Relaxed structures from a DFT study of Si on Ga's site next to interstitial O in Ga2O3 (C2/m)

They can include metastable forms and reference structures, such as a clean host or a free molecule. Learned potentials proposed many of the starting structures, and made any amorphous part.

A periodic cell (Ga67O103Si, charge +1), relaxed in HSE06:
171
Lattice="-3.3664 -4.563 -11.2802 -1.3865 -12.168 5.6401 -10.8923 6.084 -5.6401" pbc="T T T"
Ga -13.562 -1.485 -15.263
Ga -13.504 1.577 -15.235
O -13.1 -4.541 -13.506
O -13.106 -1.515 -13.488
O -13.139 1.554 -13.449
Ga -10.212 -3.043 -12.943
Ga -10.217 0.003 -12.941
O -9.23 -1.518 -12.651
O -9.217 -4.559 -12.646
Ga -13.423 -6.064 -12.401
Ga -13.446 -3.038 -12.329
Ga -13.449 -0.017 -12.327
O -11.558 -6.118 -11.669
O -5.379 -4.516 -11.621
O -11.557 -3.051 -11.646
O -11.565 0.006 -11.643
O -13.704 -7.601 -11.025
O -7.429 -6.051 -10.892
O -13.594 -4.595 -10.922
O -7.462 -3.022 -10.906
O -13.607 -1.533 -10.919
Ga -11.683 -10.654 -10.254
Ga -11.601 -7.606 -10.254
Ga -11.688 -4.558 -10.255
Ga -5.537 -6.059 -10.228
Ga -5.588 -3.014 -10.245
Ga -11.723 -1.527 -10.228
Ga -11.702 1.507 -10.213
O -9.721 -7.605 -9.93
O -3.622 -6.016 -9.902
O -9.774 -4.557 -9.93
O -9.809 -1.522 -9.913
O -9.797 1.519 -9.914
Ga -8.778 -9.142 -9.607
Ga -8.781 -6.068 -9.607
Ga -8.815 -3.033 -9.615
Ga -8.823 -0.004 -9.617
O -12.064 -12.155 -9.077
O -11.929 -9.134 -9.12
O -5.886 -7.579 -9.073
O -11.93 -6.079 -9.121
O -5.831 -4.518 -9.078
O -12.058 -3.055 -9.079
O -5.866 -1.516 -9.067
O -12.046 -0.012 -9.069
O -12.035 3.03 -9.071
O -13.93 -7.602 -8.604
O -8.341 -0.002 -7.851
O -8.35 -12.169 -7.837
O -8.339 -9.135 -7.83
O -8.335 -6.085 -7.834
O -8.34 -3.049 -7.848
Ga -5.453 -10.645 -7.307
Ga -11.606 -9.128 -7.309
Ga -5.452 -7.608 -7.294
Ga -11.603 -6.091 -7.312
Ga -5.476 -4.578 -7.281
Ga -11.592 -3.05 -7.305
Ga -5.44 -1.517 -7.278
Ga -11.585 -0.01 -7.296
Ga -11.583 3.038 -7.296
O -4.462 -12.165 -7.022
O -10.614 -10.647 -7.004
O -4.464 -9.129 -7.009
O -10.611 -7.61 -7.009
O -4.469 -6.087 -6.997
O -10.609 -4.573 -7.009
O -10.598 -1.533 -7.015
O -10.599 1.514 -7.012
O -10.599 4.565 -7.012
O -4.521 -3.066 -6.925
Ga -8.707 -13.682 -6.685
Ga -8.698 -10.649 -6.679
Ga -8.692 -7.611 -6.68
Ga -8.696 -4.568 -6.684
Ga -8.681 -1.525 -6.693
Ga -8.691 1.519 -6.689
Ga -2.631 -3.128 -6.513
O -6.781 -13.682 -5.997
O -6.779 -10.685 -5.988
O -12.97 -9.114 -6.018
O -6.793 -7.627 -5.996
O -12.968 -6.099 -6.021
O -6.815 -4.583 -5.991
O -6.805 -1.521 -5.996
O -6.817 1.542 -5.995
O -8.858 -12.179 -5.271
O -8.839 -9.149 -5.267
O -8.854 -6.105 -5.277
O -8.852 -3.047 -5.291
O -8.854 0.004 -5.286
O -8.855 3.063 -5.28
O -2.728 -4.592 -5.223
O -2.741 -1.522 -5.165
Ga -6.983 -12.186 -4.608
Ga -6.939 -9.142 -4.596
Ga -13.108 -7.609 -4.582
Ga -6.968 -6.097 -4.588
Ga -6.969 -3.047 -4.594
Ga -6.973 -0.001 -4.592
Ga -6.972 3.047 -4.585
O -4.918 -15.041 -4.284
Si -4.015 -13.684 -4.287
O -4.92 -12.329 -4.285
O -5.016 -9.185 -4.266
O -11.191 -7.615 -4.279
O -5.052 -6.108 -4.259
O -11.182 -4.564 -4.279
O -11.185 -1.506 -4.277
O -11.178 1.551 -4.273
O -5.064 -3.053 -4.222
O -5.067 0 -4.224
Ga -4.006 -10.693 -3.957
Ga -10.196 -9.128 -3.982
Ga -4.063 -7.633 -3.984
Ga -10.207 -6.095 -3.999
Ga -10.201 -3.033 -4.014
Ga -10.2 0.022 -4.001
Ga -4.09 -4.582 -3.936
Ga -4.096 -1.526 -3.906
O -7.222 -10.682 -3.443
O -7.281 -7.627 -3.435
O -7.303 -4.571 -3.435
O -7.31 -1.524 -3.435
O -7.311 1.524 -3.434
O -3.636 -10.674 -2.171
O -9.73 -9.131 -2.209
O -3.598 -7.602 -2.21
O -9.734 -6.103 -2.226
O -3.585 -4.557 -2.182
O -9.736 -3.04 -2.245
O -3.583 -1.509 -2.155
O -3.595 1.527 -2.179
O -3.997 -13.688 -1.941
Ga -6.832 -7.59 -1.659
Ga -6.821 -4.548 -1.669
Ga -6.826 -1.521 -1.67
Ga -6.862 -10.622 -1.645
O -5.854 -9.114 -1.357
O -5.843 -6.071 -1.372
O -11.985 -4.555 -1.383
O -5.83 -3.032 -1.368
O -5.908 -12.134 -1.288
Ga -3.938 -9.103 -1.051
Ga -10.054 -4.579 -1.121
Ga -10.075 -7.612 -1.048
Ga -3.927 -6.079 -1.04
Ga -3.92 -3.036 -1.014
Ga -3.937 0.01 -1.014
Ga -4.018 -12.079 -0.877
O -2.05 -9.138 -0.371
O -8.183 -7.585 -0.367
O -2.036 -6.086 -0.362
O -8.188 -4.521 -0.39
O -2.023 -3.023 -0.35
O -4.114 -10.622 0.416
O -4.091 -7.604 0.36
O -10.224 -6.045 0.357
O -4.073 -4.555 0.373
Ga -2.203 -7.589 1.036
Ga -2.193 -10.637 1.052
Ga -2.193 -4.545 1.052
O -6.443 -9.121 1.385
O -6.401 -6.092 1.352
Ga -5.478 -10.644 1.702
Ga -5.431 -7.614 1.662
O -2.525 -12.157 2.203
O -2.544 -9.112 2.19
O -2.543 -6.071 2.201
Ga -2.078 -12.165 3.978
Ga -2.087 -9.121 3.952

A periodic cell (Ga67O103Si, charge -1), relaxed in HSE06:
171
Lattice="-3.3664 -4.563 -11.2802 -1.3865 -12.168 5.6401 -10.8923 6.084 -5.6401" pbc="T T T"
Ga -13.566 1.509 -15.273
O -13.126 -4.522 -13.515
O -13.126 -1.503 -13.502
O -13.13 1.535 -13.494
Ga -10.171 -2.99 -12.953
Ga -10.195 0.104 -12.961
O -9.195 -4.527 -12.68
O -9.215 -1.446 -12.65
Ga -13.379 -6.041 -12.325
Ga -13.45 -3.021 -12.342
Ga -13.451 0.009 -12.335
O -11.557 -5.943 -11.728
O -11.535 -2.977 -11.678
O -11.545 0.008 -11.664
O -5.423 -4.561 -11.63
O -7.491 -6.096 -10.904
O -13.606 -4.511 -10.947
O -7.438 -2.998 -10.913
O -13.603 -1.496 -10.932
O -13.545 -7.642 -10.768
Ga -11.636 -4.478 -10.341
Ga -11.675 1.528 -10.276
Ga -5.603 -6.085 -10.229
Ga -5.573 -3.035 -10.226
Ga -11.691 -1.488 -10.247
O -9.719 -4.51 -9.981
O -9.882 -7.624 -9.871
O -3.684 -6.082 -9.913
O -9.77 -1.505 -9.908
O -9.78 1.515 -9.891
Ga -11.865 -7.627 -9.795
Ga -8.866 -9.145 -9.627
Ga -8.881 -6.094 -9.626
Ga -8.768 -3.015 -9.604
Ga -8.788 0.008 -9.606
O -12.015 -12.221 -9.093
O -5.919 -7.608 -9.078
O -11.865 -5.834 -9.137
O -5.941 -4.561 -9.074
O -12.016 -2.992 -9.101
O -5.869 -1.504 -9.067
O -12.039 0.022 -9.092
O -12.025 3.043 -9.1
O -11.734 -9.45 -9.005
O -12.625 -7.713 -7.951
O -8.316 -9.151 -7.871
O -8.393 -6.111 -7.85
O -8.406 -12.134 -7.829
O -8.372 -3.064 -7.819
O -8.346 -0.009 -7.832
Si -11.688 -8.992 -7.36
Ga -5.414 -13.687 -7.29
Ga -5.436 -10.661 -7.299
Ga -5.459 -7.612 -7.307
Ga -11.68 -6.207 -7.308
Ga -5.509 -4.59 -7.295
Ga -11.572 -3.103 -7.325
Ga -5.386 -1.515 -7.287
Ga -11.591 -0.027 -7.315
Ga -11.609 3.028 -7.309
O -4.419 -12.17 -7.001
O -10.725 -10.441 -6.98
O -4.473 -9.124 -7.019
O -4.48 -6.088 -7.018
O -10.645 -4.65 -6.961
O -10.607 -1.55 -7.011
O -10.617 1.507 -7.017
O -10.619 4.548 -7.002
O -10.544 -7.792 -6.914
O -4.541 -3.102 -6.92
Ga -8.686 -13.665 -6.68
Ga -8.728 -10.605 -6.68
Ga -8.669 -7.641 -6.693
Ga -8.742 -4.602 -6.673
Ga -2.593 -3.053 -6.672
Ga -8.689 -1.535 -6.674
Ga -8.706 1.517 -6.688
O -12.85 -9.236 -6.081
O -6.783 -13.665 -6.014
O -6.788 -10.647 -6.011
O -6.799 -7.612 -6.009
O -6.842 -4.594 -5.994
O -6.793 -1.529 -6.008
O -6.821 1.531 -5.997
O -12.973 -6.052 -5.912
O -8.851 -12.137 -5.28
O -8.819 -9.153 -5.253
O -8.861 -6.108 -5.262
O -2.704 -4.55 -5.282
O -8.862 -3.049 -5.259
O -8.857 -0.003 -5.282
O -8.865 3.035 -5.281
O -2.69 -1.558 -5.226
Ga -6.944 -12.149 -4.608
Ga -6.94 -9.132 -4.595
Ga -6.971 -6.079 -4.587
Ga -6.965 -3.049 -4.6
Ga -6.955 -0.021 -4.604
Ga -6.955 3.004 -4.593
Ga -13.111 -7.559 -4.543
O -5.056 -15.23 -4.298
O -5.031 -12.139 -4.308
O -5.03 -9.119 -4.266
O -11.201 -7.599 -4.255
O -5.043 -6.079 -4.281
O -11.172 -1.528 -4.263
O -11.202 1.527 -4.291
O -11.182 -4.552 -4.219
O -5.055 -3.053 -4.234
O -5.043 -0.022 -4.235
Ga -4.112 -13.688 -3.952
Ga -4.024 -10.636 -3.989
Ga -10.201 -9.119 -3.999
Ga -4.047 -7.595 -3.99
Ga -10.203 -6.081 -3.972
Ga -4.05 -4.565 -3.979
Ga -4.059 -1.542 -3.951
Ga -10.208 0.012 -3.999
Ga -10.217 3.047 -3.996
Ga -10.181 -3.041 -3.939
O -7.286 -10.642 -3.432
O -7.287 -7.607 -3.443
O -7.306 -4.56 -3.427
O -7.298 -1.528 -3.447
O -7.286 1.502 -3.438
O -3.599 -10.665 -2.2
O -9.754 -9.135 -2.215
O -3.587 -7.602 -2.215
O -9.756 -6.105 -2.199
O -3.586 -4.556 -2.205
O -9.734 -3.043 -2.154
O -3.592 -1.523 -2.183
O -3.6 1.539 -2.192
O -4.127 -13.677 -2.135
Ga -6.866 -10.61 -1.652
Ga -6.813 -7.591 -1.675
Ga -6.837 -1.491 -1.67
Ga -6.855 -4.549 -1.644
O -5.837 -9.113 -1.378
O -5.829 -6.07 -1.416
O -5.864 -3.026 -1.358
O -5.919 -12.105 -1.259
O -11.958 -4.559 -1.33
Ga -3.917 -9.127 -1.054
Ga -10.088 -7.622 -1.052
Ga -3.931 -6.081 -1.051
Ga -3.983 -12.15 -1.002
Ga -10.024 -4.582 -1
Ga -3.954 -3.043 -1.03
Ga -3.937 0.008 -1.038
O -2.029 -9.137 -0.374
O -8.173 -7.656 -0.396
O -2.042 -6.087 -0.372
O -8.186 -4.677 -0.376
O -2.056 -3.045 -0.366
O -4.106 -10.639 0.38
O -4.061 -7.632 0.351
O -10.232 -6.122 0.375
O -4.114 -4.559 0.367
Ga -2.182 -7.615 1.03
Ga -8.261 -6.189 0.96
Ga -2.226 -4.567 1.047
Ga -2.2 -10.642 1.058
O -6.339 -6.159 1.268
O -6.415 -9.151 1.365
Ga -5.443 -10.67 1.674
Ga -5.391 -7.652 1.655
O -2.534 -9.118 2.218
O -2.524 -6.101 2.201
O -2.558 -12.142 2.263
Ga -2.069 -12.158 4.024

A periodic cell (Ga67O103Si, charge +1), relaxed in DD-r2SCAN (26.5% exact exchange):
171
Lattice="-3.3153 -4.5262 -11.2031 -1.3831 -12.0698 5.6015 -10.7797 6.0349 -5.6015" pbc="T T T"
Ga -13.405 -1.476 -15.16
Ga -13.349 1.559 -15.133
O -12.947 -4.505 -13.416
O -12.954 -1.503 -13.398
O -12.989 1.541 -13.359
Ga -10.098 -3.019 -12.857
Ga -10.104 0.002 -12.855
O -9.106 -4.522 -12.564
O -9.119 -1.507 -12.569
Ga -13.274 -6.016 -12.318
Ga -13.298 -3.014 -12.246
Ga -13.302 -0.017 -12.243
O -11.427 -6.068 -11.591
O -11.426 -3.027 -11.566
O -11.435 0.006 -11.562
O -5.305 -4.48 -11.54
O -13.551 -7.541 -10.947
O -13.451 -4.559 -10.854
O -7.344 -6.003 -10.823
O -7.374 -2.998 -10.835
O -13.464 -1.522 -10.849
Ga -11.557 -10.57 -10.188
Ga -11.484 -7.546 -10.189
Ga -5.471 -6.013 -10.16
Ga -11.562 -4.522 -10.189
Ga -5.514 -2.992 -10.175
Ga -11.597 -1.516 -10.161
Ga -11.579 1.492 -10.146
O -9.619 -7.545 -9.864
O -9.668 -4.52 -9.863
O -3.576 -5.971 -9.835
O -9.702 -1.511 -9.844
O -9.693 1.505 -9.847
Ga -8.709 -3.009 -9.551
Ga -8.72 -0.005 -9.554
Ga -8.678 -9.069 -9.544
Ga -8.681 -6.021 -9.544
O -11.808 -9.064 -9.061
O -11.808 -6.029 -9.062
O -11.945 -12.058 -9.016
O -5.825 -7.52 -9.012
O -5.769 -4.484 -9.017
O -11.939 -3.032 -9.019
O -5.8 -1.505 -9.006
O -11.927 -0.014 -9.009
O -11.916 3.004 -9.012
O -13.775 -7.542 -8.537
O -8.25 -12.072 -7.785
O -8.241 -9.063 -7.779
O -8.237 -6.038 -7.784
O -8.241 -3.026 -7.796
O -8.243 -0.003 -7.8
Ga -5.395 -10.562 -7.259
Ga -11.492 -9.056 -7.264
Ga -11.49 -6.044 -7.267
Ga -11.476 -3.028 -7.258
Ga -11.469 3.013 -7.25
Ga -5.396 -7.549 -7.246
Ga -5.422 -4.545 -7.233
Ga -5.385 -1.506 -7.228
Ga -11.47 -0.011 -7.249
O -4.407 -12.07 -6.977
O -10.501 -10.562 -6.96
O -4.409 -9.058 -6.966
O -10.5 -7.551 -6.967
O -4.415 -6.041 -6.953
O -10.498 -4.539 -6.965
O -10.486 -1.522 -6.972
O -10.488 1.501 -6.969
O -10.488 4.526 -6.97
O -4.472 -3.045 -6.877
Ga -8.611 -13.572 -6.638
Ga -8.604 -10.565 -6.634
Ga -8.6 -7.552 -6.637
Ga -8.604 -4.533 -6.639
Ga -8.589 -1.514 -6.649
Ga -8.599 1.506 -6.644
Ga -2.601 -3.103 -6.471
O -6.702 -13.573 -5.953
O -12.842 -9.039 -5.98
O -6.719 -7.567 -5.953
O -12.84 -6.055 -5.983
O -6.732 -1.51 -5.952
O -6.743 1.528 -5.95
O -6.702 -10.6 -5.945
O -6.743 -4.548 -5.947
O -8.765 -3.024 -5.26
O -8.767 0.003 -5.256
O -8.768 3.037 -5.25
O -8.767 -12.081 -5.239
O -8.751 -9.077 -5.237
O -8.767 -6.058 -5.247
O -2.698 -4.558 -5.192
O -2.714 -1.511 -5.135
Ga -6.906 -12.088 -4.577
Ga -6.869 -9.068 -4.567
Ga -12.982 -7.549 -4.555
Ga -6.899 -6.049 -4.559
Ga -6.901 -3.024 -4.564
Ga -6.904 -0.001 -4.562
Ga -6.903 3.021 -4.556
O -4.866 -14.923 -4.253
Si -3.966 -13.575 -4.253
O -4.868 -12.229 -4.254
O -11.084 -7.556 -4.251
O -11.075 -4.529 -4.251
O -4.966 -9.11 -4.236
O -5.002 -6.059 -4.229
O -5.014 -3.03 -4.19
O -11.076 -1.496 -4.246
O -5.017 0.001 -4.192
O -11.07 1.536 -4.243
Ga -10.091 -9.056 -3.958
Ga -4.015 -7.571 -3.958
Ga -10.103 -6.048 -3.975
Ga -10.097 -3.012 -3.988
Ga -10.095 0.02 -3.975
Ga -3.959 -10.604 -3.932
Ga -4.041 -4.546 -3.91
Ga -4.05 -1.514 -3.879
O -7.157 -10.596 -3.42
O -7.217 -7.566 -3.412
O -7.24 -4.535 -3.412
O -7.246 -1.512 -3.412
O -7.248 1.511 -3.411
O -3.595 -10.591 -2.159
O -9.628 -9.06 -2.198
O -3.554 -7.542 -2.197
O -9.634 -6.057 -2.215
O -3.54 -4.521 -2.169
O -9.637 -3.017 -2.231
O -3.548 1.515 -2.166
O -3.537 -1.497 -2.143
O -3.969 -13.579 -1.935
Ga -6.759 -4.511 -1.66
Ga -6.764 -1.508 -1.661
Ga -6.805 -10.535 -1.635
Ga -6.771 -7.529 -1.649
O -5.797 -9.041 -1.352
O -5.784 -6.022 -1.368
O -11.869 -4.519 -1.377
O -5.771 -3.008 -1.364
O -5.856 -12.036 -1.278
Ga -9.956 -4.546 -1.115
Ga -3.901 -9.031 -1.045
Ga -9.978 -7.553 -1.043
Ga -3.888 -6.031 -1.034
Ga -3.881 -3.012 -1.009
Ga -3.895 0.01 -1.008
Ga -3.985 -11.984 -0.874
O -2.03 -9.066 -0.368
O -8.105 -7.526 -0.363
O -2.016 -6.038 -0.358
O -8.109 -4.488 -0.388
O -2.003 -3 -0.346
O -10.133 -5.998 0.348
O -4.081 -10.536 0.408
O -4.057 -7.543 0.352
O -4.04 -4.52 0.364
Ga -2.18 -10.552 1.041
Ga -2.188 -7.53 1.026
Ga -2.179 -4.511 1.042
O -6.346 -6.046 1.342
O -6.39 -9.048 1.377
Ga -5.426 -10.558 1.689
Ga -5.378 -7.554 1.65
O -2.514 -12.06 2.185
O -2.534 -9.04 2.173
O -2.532 -6.024 2.185
Ga -2.071 -12.068 3.947
Ga -2.082 -9.049 3.922

A periodic cell (Ga67O103Si, charge -1), relaxed in DD-r2SCAN (26.5% exact exchange):
171
Lattice="-3.3153 -4.5262 -11.2031 -1.3831 -12.0698 5.6015 -10.7797 6.0349 -5.6015" pbc="T T T"
Ga -13.405 1.496 -15.167
O -12.969 -4.49 -13.419
O -12.97 -1.491 -13.41
O -12.973 1.524 -13.401
Ga -10.056 -2.967 -12.864
Ga -10.078 0.102 -12.871
O -9.083 -4.492 -12.594
O -9.103 -1.436 -12.564
Ga -13.298 -2.998 -12.257
Ga -13.231 -5.998 -12.234
Ga -13.3 0.009 -12.249
O -11.422 -5.905 -11.638
O -11.403 -2.954 -11.595
O -11.413 0.009 -11.58
O -5.348 -4.525 -11.547
O -13.458 -4.475 -10.873
O -13.457 -1.484 -10.86
O -7.402 -6.047 -10.832
O -7.35 -2.974 -10.841
O -13.401 -7.578 -10.7
Ga -11.509 -4.44 -10.269
Ga -5.532 -6.037 -10.159
Ga -5.502 -3.011 -10.156
Ga -11.565 -1.476 -10.177
Ga -11.55 1.515 -10.202
O -9.611 -4.471 -9.911
O -9.772 -7.562 -9.803
O -3.632 -6.034 -9.842
O -9.663 -1.493 -9.837
O -9.674 1.503 -9.82
Ga -11.73 -7.566 -9.74
Ga -8.761 -9.073 -9.562
Ga -8.775 -6.043 -9.561
Ga -8.661 -2.989 -9.537
Ga -8.684 0.008 -9.539
O -11.741 -5.785 -9.074
O -11.891 -12.125 -9.028
O -5.853 -7.548 -9.014
O -5.875 -4.525 -9.012
O -11.895 -2.967 -9.037
O -5.802 -1.492 -9.001
O -11.917 0.02 -9.028
O -11.903 3.017 -9.035
O -11.605 -9.378 -8.944
O -12.504 -7.654 -7.909
O -8.305 -12.036 -7.775
O -8.222 -9.076 -7.817
O -8.292 -6.061 -7.797
O -8.27 -3.04 -7.765
O -8.245 -0.01 -7.778
Si -11.57 -8.919 -7.312
Ga -5.397 -7.552 -7.255
Ga -11.564 -6.156 -7.262
Ga -11.454 -3.079 -7.274
Ga -11.473 -0.028 -7.264
Ga -11.491 3.002 -7.258
Ga -5.354 -13.578 -7.24
Ga -5.376 -10.577 -7.247
Ga -5.451 -4.555 -7.244
Ga -5.321 -1.503 -7.235
O -4.363 -12.074 -6.953
O -4.414 -9.052 -6.972
O -4.422 -6.04 -6.972
O -10.492 -1.539 -6.965
O -10.502 1.493 -6.969
O -10.503 4.51 -6.955
O -10.608 -10.359 -6.928
O -10.435 -7.724 -6.87
O -10.53 -4.613 -6.915
O -4.487 -3.082 -6.868
Ga -8.589 -13.556 -6.632
Ga -8.634 -10.521 -6.633
Ga -8.574 -7.578 -6.645
Ga -8.646 -4.565 -6.626
Ga -2.558 -3.027 -6.624
Ga -8.592 -1.524 -6.627
Ga -8.61 1.503 -6.64
O -6.706 -13.555 -5.968
O -6.712 -10.561 -5.967
O -12.719 -9.155 -6.033
O -6.721 -7.551 -5.964
O -6.714 -1.518 -5.962
O -6.745 1.518 -5.951
O -12.839 -6.006 -5.873
O -6.765 -4.56 -5.947
O -8.76 -12.04 -5.246
O -8.729 -9.078 -5.221
O -8.77 -6.061 -5.229
O -2.67 -4.515 -5.247
O -8.771 -3.027 -5.226
O -2.66 -1.546 -5.192
O -8.766 -0.005 -5.248
O -8.774 3.01 -5.247
Ga -6.873 -12.052 -4.575
Ga -6.867 -9.059 -4.564
Ga -6.898 -6.032 -4.554
Ga -6.892 -3.026 -4.568
Ga -6.883 -0.022 -4.572
Ga -6.883 2.978 -4.561
Ga -12.979 -7.502 -4.518
O -5 -15.108 -4.267
O -4.978 -12.039 -4.277
O -11.089 1.512 -4.256
O -4.976 -9.047 -4.233
O -11.089 -7.539 -4.223
O -4.989 -6.032 -4.248
O -11.071 -4.516 -4.188
O -5.002 -3.031 -4.199
O -11.06 -1.517 -4.23
O -4.991 -0.024 -4.2
Ga -3.972 -10.55 -3.96
Ga -10.092 -9.046 -3.97
Ga -3.995 -7.535 -3.961
Ga -3.999 -4.53 -3.95
Ga -10.098 0.009 -3.968
Ga -10.108 3.021 -3.967
Ga -4.062 -13.577 -3.923
Ga -10.095 -6.033 -3.944
Ga -10.072 -3.018 -3.91
Ga -4.01 -1.531 -3.921
O -7.219 -10.556 -3.408
O -7.219 -7.547 -3.417
O -7.24 -4.525 -3.402
O -7.232 -1.517 -3.421
O -7.22 1.488 -3.413
O -3.553 -10.58 -2.184
O -9.649 -9.064 -2.199
O -3.541 -7.541 -2.199
O -9.651 -6.057 -2.184
O -3.539 -4.521 -2.188
O -3.544 -1.512 -2.167
O -3.554 1.525 -2.177
O -4.097 -13.566 -2.12
O -9.63 -3.02 -2.139
Ga -6.749 -7.529 -1.663
Ga -6.772 -1.481 -1.657
Ga -6.806 -10.523 -1.641
Ga -6.791 -4.512 -1.632
O -5.776 -9.039 -1.37
O -5.768 -6.02 -1.408
O -5.8 -3.003 -1.351
O -11.84 -4.524 -1.323
O -5.862 -12.003 -1.244
Ga -3.945 -12.053 -0.993
Ga -3.876 -9.055 -1.045
Ga -9.988 -7.562 -1.044
Ga -3.89 -6.033 -1.041
Ga -9.927 -4.544 -0.992
Ga -3.91 -3.02 -1.021
Ga -3.895 0.007 -1.029
O -2.006 -9.065 -0.366
O -8.093 -7.596 -0.39
O -2.019 -6.039 -0.364
O -8.104 -4.633 -0.365
O -2.031 -3.021 -0.358
O -4.024 -7.571 0.346
O -4.068 -10.553 0.375
O -10.135 -6.073 0.371
O -4.077 -4.524 0.363
Ga -2.163 -7.555 1.024
Ga -8.184 -6.142 0.954
Ga -2.207 -4.532 1.042
Ga -2.182 -10.557 1.051
O -6.28 -6.113 1.26
O -6.358 -9.08 1.359
Ga -5.335 -7.595 1.645
Ga -5.389 -10.586 1.663
O -2.543 -12.047 2.246
O -2.522 -9.045 2.205
O -2.512 -6.054 2.189
Ga -2.06 -12.062 3.995

A periodic cell (Ga67O103Si, charge +1), relaxed in r2SCAN:
171
Lattice="-3.3555 -4.5596 -11.2827 -1.3864 -12.1589 5.6413 -10.8701 6.0794 -5.6413" pbc="T T T"
Ga -13.528 -1.486 -15.266
Ga -13.47 1.571 -15.239
O -13.055 -4.539 -13.511
O -13.062 -1.515 -13.492
O -13.098 1.553 -13.454
Ga -10.193 -3.041 -12.951
Ga -10.199 0.002 -12.949
O -9.192 -4.556 -12.656
O -9.205 -1.518 -12.66
Ga -13.393 -6.061 -12.406
Ga -13.417 -3.037 -12.334
Ga -13.421 -0.017 -12.332
O -11.53 -6.112 -11.671
O -5.36 -4.514 -11.62
O -11.529 -3.049 -11.646
O -11.538 0.006 -11.642
O -13.672 -7.597 -11.027
O -7.415 -6.048 -10.902
O -13.569 -4.592 -10.934
O -7.445 -3.02 -10.915
O -13.583 -1.533 -10.929
Ga -11.658 -10.648 -10.26
Ga -11.58 -7.601 -10.262
Ga -11.662 -4.555 -10.261
Ga -5.526 -6.057 -10.231
Ga -5.569 -3.013 -10.246
Ga -11.699 -1.527 -10.232
Ga -11.681 1.504 -10.218
O -9.702 -7.601 -9.933
O -3.616 -6.014 -9.902
O -9.754 -4.553 -9.931
O -9.789 -1.522 -9.912
O -9.78 1.517 -9.915
Ga -8.756 -9.138 -9.609
Ga -8.759 -6.065 -9.609
Ga -8.788 -3.031 -9.616
Ga -8.799 -0.004 -9.619
O -12.058 -12.147 -9.081
O -11.913 -9.131 -9.127
O -5.891 -7.576 -9.077
O -11.914 -6.074 -9.128
O -5.834 -4.517 -9.082
O -12.052 -3.055 -9.084
O -5.867 -1.516 -9.07
O -12.04 -0.013 -9.074
O -12.028 3.026 -9.076
O -13.878 -7.597 -8.601
O -8.305 -3.048 -7.851
O -8.307 -0.003 -7.854
O -8.315 -12.162 -7.84
O -8.305 -9.13 -7.833
O -8.302 -6.082 -7.838
Ga -5.447 -10.64 -7.313
Ga -11.59 -9.123 -7.317
Ga -5.447 -7.605 -7.3
Ga -11.588 -6.089 -7.32
Ga -5.475 -4.58 -7.286
Ga -11.575 -3.05 -7.312
Ga -5.437 -1.517 -7.282
Ga -11.568 -0.011 -7.303
Ga -11.566 3.035 -7.304
O -4.45 -12.158 -7.03
O -10.591 -10.64 -7.012
O -4.452 -9.124 -7.017
O -10.59 -7.606 -7.018
O -4.459 -6.085 -7.005
O -10.589 -4.572 -7.017
O -10.576 -1.533 -7.024
O -10.578 1.512 -7.021
O -10.577 4.56 -7.022
O -4.519 -3.069 -6.926
Ga -8.686 -13.673 -6.686
Ga -8.679 -10.643 -6.682
Ga -8.675 -7.608 -6.684
Ga -8.68 -4.567 -6.687
Ga -8.665 -1.525 -6.697
Ga -8.675 1.517 -6.692
Ga -2.631 -3.126 -6.518
O -6.762 -13.673 -5.994
O -6.761 -10.677 -5.985
O -12.949 -9.104 -6.02
O -6.778 -7.622 -5.993
O -12.948 -6.101 -6.024
O -6.803 -4.582 -5.987
O -6.792 -1.521 -5.992
O -6.803 1.54 -5.99
O -8.842 -12.17 -5.279
O -8.826 -9.143 -5.276
O -8.842 -6.102 -5.286
O -8.841 -3.047 -5.299
O -8.842 0.003 -5.295
O -8.843 3.059 -5.29
O -2.726 -4.593 -5.231
O -2.743 -1.522 -5.172
Ga -6.964 -12.177 -4.608
Ga -6.927 -9.136 -4.599
Ga -13.088 -7.605 -4.586
Ga -6.958 -6.094 -4.59
Ga -6.96 -3.046 -4.596
Ga -6.963 -0.001 -4.594
Ga -6.962 3.043 -4.587
O -4.909 -15.032 -4.281
Si -4.001 -13.675 -4.278
O -4.911 -12.32 -4.281
O -5.01 -9.178 -4.264
O -11.175 -7.611 -4.279
O -5.046 -6.104 -4.257
O -11.166 -4.563 -4.279
O -11.167 -1.507 -4.274
O -11.16 1.547 -4.27
O -5.059 -3.052 -4.217
O -5.062 0 -4.219
Ga -3.994 -10.683 -3.958
Ga -10.173 -9.123 -3.983
Ga -4.05 -7.627 -3.984
Ga -10.186 -6.092 -4
Ga -10.18 -3.034 -4.014
Ga -10.178 0.02 -4.001
Ga -4.078 -4.58 -3.935
Ga -4.087 -1.526 -3.903
O -7.225 -10.674 -3.445
O -7.286 -7.622 -3.437
O -7.31 -4.569 -3.437
O -7.316 -1.523 -3.437
O -7.317 1.523 -3.436
O -3.616 -10.67 -2.174
O -9.696 -9.127 -2.212
O -3.575 -7.598 -2.212
O -9.701 -6.102 -2.23
O -3.56 -4.554 -2.184
O -9.704 -3.039 -2.246
O -3.557 -1.508 -2.157
O -3.569 1.525 -2.182
O -4.025 -13.679 -1.952
Ga -6.825 -7.584 -1.664
Ga -6.812 -4.544 -1.676
Ga -6.817 -1.519 -1.676
Ga -6.861 -10.612 -1.649
O -5.843 -9.107 -1.364
O -5.83 -6.067 -1.38
O -11.962 -4.554 -1.39
O -5.817 -3.03 -1.376
O -5.906 -12.123 -1.287
Ga -3.932 -9.098 -1.054
Ga -10.057 -7.608 -1.051
Ga -10.035 -4.578 -1.123
Ga -3.92 -6.075 -1.042
Ga -3.912 -3.034 -1.016
Ga -3.927 0.01 -1.016
Ga -4.018 -12.073 -0.881
O -2.046 -9.133 -0.368
O -8.167 -7.582 -0.363
O -2.031 -6.083 -0.358
O -8.171 -4.522 -0.389
O -2.018 -3.022 -0.346
O -10.211 -6.042 0.348
O -4.113 -10.612 0.409
O -4.088 -7.6 0.352
O -4.071 -4.554 0.364
Ga -2.196 -10.63 1.05
Ga -2.203 -7.586 1.035
Ga -2.193 -4.544 1.05
O -6.437 -9.115 1.388
O -6.392 -6.091 1.354
Ga -5.466 -10.637 1.704
Ga -5.417 -7.61 1.664
O -2.54 -12.149 2.2
O -2.56 -9.107 2.189
O -2.559 -6.069 2.2
Ga -2.091 -9.116 3.949
Ga -2.082 -12.157 3.972
